Relaxed point defects in Cd4SeTe2S (R3m)

Each is one defect in a periodic cell, named by the atoms that it adds and removes. Nearby atoms may have rearranged, and its site needn't be the most stable one. Unless it was free, the lattice is the bulk crystal's, which may come from another functional.

One Cd vacancy (Cd63S16Se16Te32, charge -2), relaxed in r2SCAN+rVV10:
127
Lattice="-17.6549 0 0 -8.8274 -15.2896 0 -8.8274 5.0965 14.4585" pbc="T T T"
Cd -19.889 -11.481 0.023
Cd -15.426 -11.474 0.023
Cd -8.825 -7.662 0.005
Cd -17.66 -7.61 0.022
Cd -13.236 -7.636 0.018
Cd -4.426 -7.639 0.017
Cd -11.048 -3.824 0.007
Cd -6.613 -3.815 0.006
Cd -8.831 -0.006 0.018
Se -17.658 0.009 2.347
Se -24.274 -11.49 2.629
Se -11.037 -11.486 2.625
Se -8.829 -7.655 2.649
Se -19.844 -3.806 2.62
Se -15.475 -3.808 2.629
Se -6.615 -3.819 2.649
Se -13.264 0.006 2.628
Se -4.397 0.014 2.628
Se -19.862 -11.468 2.664
Se -15.452 -11.466 2.664
Se -22.065 -7.647 2.659
Se -17.659 -7.645 2.662
Se -13.25 -7.646 2.66
Se -11.045 -3.821 2.651
Se -8.831 0.003 2.659
Cd -24.412 -14.089 3.397
Cd -10.903 -14.083 3.396
Cd -8.828 -10.232 3.434
Cd -13.281 -2.53 3.44
Cd -4.38 -2.525 3.434
Cd -17.661 -2.383 3.397
Cd -19.9 -14.03 3.455
Cd -15.419 -14.027 3.456
Cd -22.097 -10.21 3.458
Cd -17.658 -10.189 3.483
Cd -13.214 -10.21 3.455
Cd -11.037 -6.372 3.46
Cd -6.621 -6.37 3.459
Cd -19.86 -6.326 3.453
Cd -15.457 -6.331 3.458
Cd -8.83 -2.547 3.459
Te -17.658 -2.556 6.247
Te -19.873 1.284 6.246
Te -15.439 1.281 6.247
Te -26.482 -10.198 6.266
Te -22.05 -10.186 6.283
Te -17.656 -10.19 6.297
Te -13.26 -10.186 6.281
Te -24.272 -6.37 6.282
Te -19.857 -6.381 6.279
Te -15.459 -6.382 6.283
Te -11.041 -6.372 6.283
Te -22.063 -2.541 6.267
Te -13.25 -2.545 6.272
Te -8.829 -2.542 6.283
Te -11.027 1.288 6.281
Te -6.633 1.29 6.282
Cd -28.694 -8.933 7.379
Cd -24.273 -8.931 7.378
Cd -19.852 -8.914 7.442
Cd -15.458 -8.918 7.443
Cd -26.484 -5.093 7.381
Cd -22.054 -5.086 7.379
Cd -17.658 -5.088 7.403
Cd -13.26 -5.091 7.383
Cd -24.264 -1.258 7.379
Cd -19.844 -1.255 7.364
Cd -15.472 -1.259 7.364
Cd -11.048 -1.26 7.38
Cd -17.656 2.529 7.361
Cd -22.068 2.553 7.397
Cd -13.245 2.553 7.397
Cd -8.831 2.563 7.44
S -28.69 -8.928 9.91
S -24.276 -8.926 9.91
S -19.861 -8.919 9.949
S -26.484 -5.101 9.913
S -22.066 -5.097 9.91
S -17.657 -5.104 9.933
S -13.247 -5.101 9.913
S -24.274 -1.275 9.91
S -19.863 -1.275 9.902
S -15.453 -1.278 9.902
S -11.04 -1.277 9.911
S -22.071 2.545 9.927
S -17.656 2.542 9.899
S -13.244 2.544 9.926
S -8.833 2.546 9.947
S -15.452 -8.923 9.951
Cd -28.693 -11.478 10.578
Cd -24.274 -11.476 10.579
Cd -26.483 -7.655 10.573
Cd -22.051 -7.654 10.597
Cd -13.261 -7.658 10.602
Cd -24.269 -3.819 10.573
Cd -19.853 -3.819 10.582
Cd -15.458 -3.822 10.584
Cd -11.043 -3.82 10.574
Cd -22.064 0.006 10.584
Cd -17.656 -0.001 10.565
Cd -13.25 0.005 10.58
Cd -8.829 0.02 10.598
Cd -19.883 -11.473 10.773
Cd -15.435 -11.478 10.773
Cd -17.656 -7.627 10.792
Te -30.918 -7.669 13.408
Te -26.482 -7.64 13.393
Te -22.047 -7.649 13.405
Te -19.864 -3.86 13.401
Te -15.447 -3.872 13.402
Te -28.688 -3.826 13.393
Te -24.284 -3.819 13.392
Te -26.492 0.031 13.405
Te -22.11 0.02 13.401
Te -17.656 -0.006 13.386
Te -13.214 0.016 13.398
Te -19.889 3.832 13.396
Te -15.422 3.839 13.397
Te -17.658 -8.057 13.536
Te -24.611 4.019 13.514
Te -10.713 4.031 13.514
Cd -19.703 -6.465 14.409
Cd -15.602 -6.479 14.413
Cd -24.294 1.459 14.415
Cd -11.038 1.469 14.403
Cd -22.223 4.999 14.413
Cd -13.096 5.025 14.414
